Relaxed structures: Cmc21 Rb2Se3(110) on P63mc AlN(10-10)

2 cells of Rb2Se3(110) on 7 of AlN(10-10), with [1-12] along [1-21-6]; the film is strained by +2.7% and +0.0% in the plane and −0.7% along its normal. The learned potential PET-MAD placed the film on the substrate, for up to three pairs of terminations. DFT then relaxed up to 6 Å on each side of the interface, with the rest of the substrate held and the rest of the film rigid, and the same atoms of each slab alone.

The interface (98 Al, 98 N, 32 Rb and 48 Se atoms), relaxed in r2SCAN+rVV10:
276
Lattice="3.1016 9.9436 0 -9.3047 4.9718 0 0 0 57.6" pbc="T T F"
N -3.103 3.088 7.133
N -0.002 3.088 7.133
N -6.205 8.06 7.133
N -3.103 8.06 7.133
N -0.002 8.06 7.133
N -6.205 13.031 7.133
N -3.103 13.031 7.133
Al -6.206 4.838 7.329
Al -3.104 4.838 7.329
Al -0.003 4.838 7.329
Al -6.206 9.81 7.329
Al -3.104 9.81 7.329
Al -0.003 9.81 7.329
Al -6.206 14.782 7.329
Al -4.653 2.504 7.899
Al -1.552 2.504 7.899
Al -7.755 7.476 7.899
Al -4.653 7.476 7.899
Al -1.552 7.476 7.899
Al 1.55 7.476 7.899
Al -4.653 12.448 7.899
N -7.756 5.576 7.962
N -4.655 5.576 7.962
N -1.553 5.576 7.962
N 1.548 5.576 7.962
N -4.655 10.548 7.962
N -1.553 10.548 7.962
N 1.548 10.548 7.962
N -4.653 3.065 9.772
N -1.552 3.065 9.772
Al -7.755 4.949 9.808
Al -4.653 4.949 9.808
Al -1.552 4.949 9.808
N -7.755 8.037 9.772
N -4.654 8.037 9.772
N -1.552 8.037 9.772
N 1.55 8.037 9.772
Al -7.755 9.921 9.808
Al -4.654 9.921 9.808
Al -1.552 9.921 9.808
Al 1.55 9.921 9.808
N -4.653 13.008 9.772
N -0.002 0.586 10.658
Al -3.103 2.49 10.655
Al -0.001 2.49 10.655
N -6.205 5.558 10.658
N -3.103 5.558 10.658
N -0.002 5.558 10.658
Al -6.204 7.461 10.655
Al -3.103 7.461 10.655
Al -0.001 7.461 10.655
N -6.205 10.53 10.658
N -3.103 10.53 10.658
N -0.002 10.53 10.658
Al -6.204 12.433 10.655
Al -3.103 12.433 10.655
N -3.102 3.066 12.453
N 0 3.066 12.453
Al -6.203 4.963 12.453
Al -3.102 4.963 12.453
Al 0 4.963 12.453
N -6.203 8.038 12.453
N -3.102 8.038 12.453
N 0 8.038 12.453
Al -6.203 9.935 12.453
Al -3.102 9.935 12.453
Al 0 9.935 12.453
N -6.203 13.01 12.453
N -3.102 13.01 12.453
Al -6.203 14.907 12.453
Al -1.551 2.478 13.348
N -7.754 5.552 13.348
N -4.652 5.552 13.348
N -1.551 5.552 13.348
N 1.551 5.552 13.348
Al -7.754 7.449 13.348
Al -4.652 7.449 13.348
Al -1.551 7.449 13.348
Al 1.551 7.449 13.348
N -4.652 10.524 13.348
N -1.551 10.524 13.348
N 1.551 10.524 13.348
Al -4.652 12.421 13.348
Al -1.551 12.421 13.348
N -4.652 3.066 15.139
N -1.551 3.066 15.139
Al -7.754 4.963 15.139
Al -4.652 4.963 15.139
Al -1.551 4.963 15.139
N -7.754 8.038 15.139
N -4.652 8.038 15.139
N -1.551 8.038 15.139
N 1.551 8.038 15.139
Al -7.754 9.935 15.139
Al -4.652 9.935 15.139
Al -1.551 9.935 15.139
Al 1.551 9.935 15.139
N -4.652 13.01 15.139
N 0 0.58 16.034
Al -3.102 2.478 16.034
Al 0 2.478 16.034
N -6.203 5.552 16.034
N -3.102 5.552 16.034
N 0 5.552 16.034
Al -6.203 7.449 16.034
Al -3.102 7.449 16.034
Al 0 7.449 16.034
N -6.203 10.524 16.034
N -3.102 10.524 16.034
N 0 10.524 16.034
Al -6.203 12.421 16.034
Al -3.102 12.421 16.034
N -3.102 3.066 17.825
N 0 3.066 17.825
Al -6.203 4.963 17.825
Al -3.102 4.963 17.825
Al 0 4.963 17.825
N -6.203 8.038 17.825
N -3.102 8.038 17.825
N 0 8.038 17.825
Al -6.203 9.935 17.825
Al -3.102 9.935 17.825
Al 0 9.935 17.825
N -6.203 13.01 17.825
N -3.102 13.01 17.825
Al -6.203 14.907 17.825
Al -1.551 2.478 18.72
N -7.754 5.552 18.72
N -4.652 5.552 18.72
N -1.551 5.552 18.72
N 1.551 5.552 18.72
Al -7.754 7.449 18.72
Al -4.652 7.449 18.72
Al -1.551 7.449 18.72
Al 1.551 7.449 18.72
N -4.652 10.524 18.72
N -1.551 10.524 18.72
N 1.551 10.524 18.72
Al -4.652 12.421 18.72
Al -1.551 12.421 18.72
N -4.647 3.077 20.513
N -1.537 3.073 20.52
Al -7.748 4.98 20.522
Al -4.652 4.986 20.528
Al -1.549 4.974 20.529
Al 1.546 4.973 20.529
N -7.754 8.046 20.506
N -4.649 8.036 20.526
N -1.556 8.047 20.505
N 1.545 8.043 20.508
Al -4.655 9.938 20.529
Al -1.548 9.947 20.527
Al 1.546 9.949 20.519
N -4.652 13.018 20.513
N 0 0.593 21.386
Al -3.09 2.474 21.365
Al 0.023 2.485 21.407
N -0.004 5.543 21.42
N -6.203 5.555 21.417
N -3.102 5.56 21.414
Al -6.221 7.444 21.385
Al -3.084 7.449 21.401
Al -0.018 7.431 21.367
N -6.206 10.525 21.411
N -3.103 10.522 21.41
N 0.003 10.535 21.409
Al -6.209 12.406 21.353
Al -3.097 12.409 21.359
N -0.008 8.072 23.148
Al 0.011 0.044 23.213
N -3.086 3.111 23.202
N -6.23 8.051 23.194
N -3.08 8.057 23.248
N -3.099 13.049 23.191
N -6.211 13.051 23.19
N 0.035 3.075 23.25
Al -6.22 5.004 23.287
Al -3.085 5.017 23.271
Al -0.019 4.981 23.31
Al -6.22 9.948 23.288
Al -3.102 9.956 23.29
Al 0.001 9.959 23.278
Al -4.672 7.344 23.806
Al 1.527 7.33 23.773
Al -4.655 12.296 23.797
Al -1.543 12.314 23.803
Al -1.536 2.367 23.852
Al -1.501 7.393 24.049
N -4.66 10.553 24.047
N -1.551 10.578 24.034
N -7.778 5.52 24.079
N -4.652 5.582 24.091
N -1.563 5.584 24.095
N 1.541 5.599 24.055
Al -7.729 7.334 24.108
N 1.564 10.548 24.058
Se -0.711 8.22 26.306
Se -7.082 8.082 26.377
Rb 2.804 9.395 26.452
Rb -3.415 6.162 26.721
Se -2.433 9.433 27.415
Se 0.476 2.399 27.861
Rb 0.518 5.694 27.997
Rb -5.831 3.259 28.201
Se -5.51 11.37 28.383
Se -2.383 3.654 28.507
Se -8.372 5.549 29.33
Se -2.504 8.216 29.451
Rb 0.3 10.242 29.461
Rb -5.924 8.035 29.553
Se -3.565 4.849 30.212
Se -6.664 12.355 30.224
Se -4.478 3.016 31.413
Se -7.58 10.473 31.413
Rb -0.861 3.087 31.533
Rb -3.962 10.544 31.533
Rb -7.337 4.838 32.509
Rb -1.134 7.324 32.509
Se -4.708 7.275 32.639
Se 1.495 9.761 32.639
Se -6.664 7.988 33.821
Se -0.461 10.474 33.821
Rb -4.014 4.306 34.549
Rb -7.116 11.763 34.549
Se -0.447 4.613 34.687
Se -3.548 12.071 34.687
Se -6.782 6.442 35.642
Se -0.579 8.928 35.642
Rb -0.896 1.202 35.787
Rb -3.998 8.659 35.787
Se -1.601 5.653 36.502
Se -4.703 13.11 36.502
Se -2.524 3.799 37.698
Se -5.626 11.257 37.698
Rb 1.093 3.87 37.817
Rb -2.008 11.328 37.817
Rb -5.383 5.622 38.793
Rb 0.82 8.107 38.793
Se -8.957 5.573 38.923
Se -2.754 8.059 38.923
Se -1.608 1.313 40.105
Se -4.71 8.771 40.105
Rb -2.06 5.089 40.833
Rb -5.162 12.546 40.833
Se -4.696 2.91 40.971
Se 1.507 5.396 40.971
Se -4.828 7.225 41.926
Se 1.375 9.711 41.926
Rb -8.247 6.956 42.071
Rb -2.044 9.442 42.071
Se -5.85 3.95 42.786
Se 0.353 6.436 42.786
Se -0.57 4.582 43.981
Se -3.672 12.04 43.981
Rb -3.156 2.167 44.101
Rb -6.257 9.625 44.101
Rb -3.429 6.405 45.077
Rb 2.774 8.891 45.077
Se -7.003 6.356 45.207
Se -0.8 8.841 45.207
Se 0.347 2.076 46.415
Se -2.754 9.534 46.415
Se -2.799 3.662 47.18
Rb -0.144 5.846 47.179
Se -5.901 11.12 47.18
Rb -3.245 13.304 47.179
Se -8.996 5.555 48.283
Rb -6.194 7.653 48.337
Se -2.793 8.041 48.283
Rb 0.01 10.139 48.337
Se -3.875 4.558 49.108
Se -6.976 12.016 49.108
Rb -1.02 3.182 50.248
Rb -4.121 10.64 50.248
Se -4.432 2.677 50.433
Se -7.533 10.135 50.433

The strained slab of Cmc21 Rb2Se3(110) alone (32 Rb and 48 Se atoms), relaxed in r2SCAN+rVV10:
80
Lattice="3.1016 9.9436 0 -9.3047 4.9718 0 0 0 38.4" pbc="T T F"
Se -6.815 6.196 7.132
Se -0.612 8.683 7.132
Rb -3.408 6.624 7.273
Rb 2.796 9.109 7.275
Se -8.578 7.098 8.421
Se -2.375 9.584 8.422
Rb -6 3.442 9.175
Rb 0.204 5.928 9.174
Se -2.507 3.849 9.251
Se -5.608 11.306 9.251
Se -8.695 5.69 10.334
Rb -5.948 7.927 10.34
Se -2.491 8.175 10.334
Rb 0.255 10.415 10.34
Se -3.61 4.913 11.086
Se -6.711 12.37 11.085
Se -4.51 3.057 12.302
Se 1.693 5.543 12.302
Rb -0.892 3.128 12.421
Rb -3.994 10.586 12.421
Rb -7.369 4.88 13.397
Rb -1.166 7.366 13.397
Se -4.74 7.317 13.527
Se 1.463 9.803 13.527
Se -6.696 8.029 14.709
Se -0.493 10.515 14.709
Rb -4.046 4.347 15.437
Rb -7.147 11.804 15.437
Se -0.479 4.654 15.575
Se -3.58 12.112 15.575
Se -6.814 6.484 16.53
Se -0.61 8.969 16.53
Rb -0.928 1.243 16.675
Rb -4.029 8.7 16.675
Se -1.633 5.694 17.39
Se -4.734 13.152 17.39
Se -2.556 3.84 18.586
Se -5.658 11.298 18.586
Rb 1.062 3.911 18.705
Rb -2.04 11.369 18.705
Rb -5.415 5.663 19.681
Rb 0.788 8.149 19.681
Se -8.989 5.614 19.811
Se -2.786 8.1 19.811
Se -1.64 1.354 20.993
Se -4.742 8.812 20.993
Rb -2.092 5.13 21.721
Rb -5.193 12.588 21.721
Se -4.728 2.951 21.859
Se 1.475 5.437 21.859
Se -4.86 7.267 22.814
Se 1.344 9.752 22.814
Rb -8.279 6.998 22.959
Rb -2.075 9.483 22.959
Se -5.882 3.991 23.674
Se 0.321 6.477 23.674
Se -0.602 4.623 24.87
Se -3.703 12.081 24.87
Rb -3.187 2.208 24.989
Rb -6.289 9.666 24.989
Rb -3.461 6.446 25.965
Rb 2.742 8.932 25.965
Se -7.035 6.397 26.095
Se -0.832 8.883 26.095
Se 0.316 2.117 27.303
Se -2.786 9.575 27.303
Se -2.831 3.704 28.068
Rb -0.175 5.887 28.067
Se -5.933 11.161 28.068
Rb -3.277 13.345 28.067
Se -9.028 5.596 29.171
Rb -6.225 7.694 29.225
Se -2.825 8.082 29.171
Rb -0.022 10.18 29.225
Se -3.906 4.599 29.996
Se -7.008 12.057 29.996
Rb -1.051 3.223 31.136
Rb -4.153 10.681 31.136
Se -4.464 2.719 31.321
Se -7.565 10.176 31.321
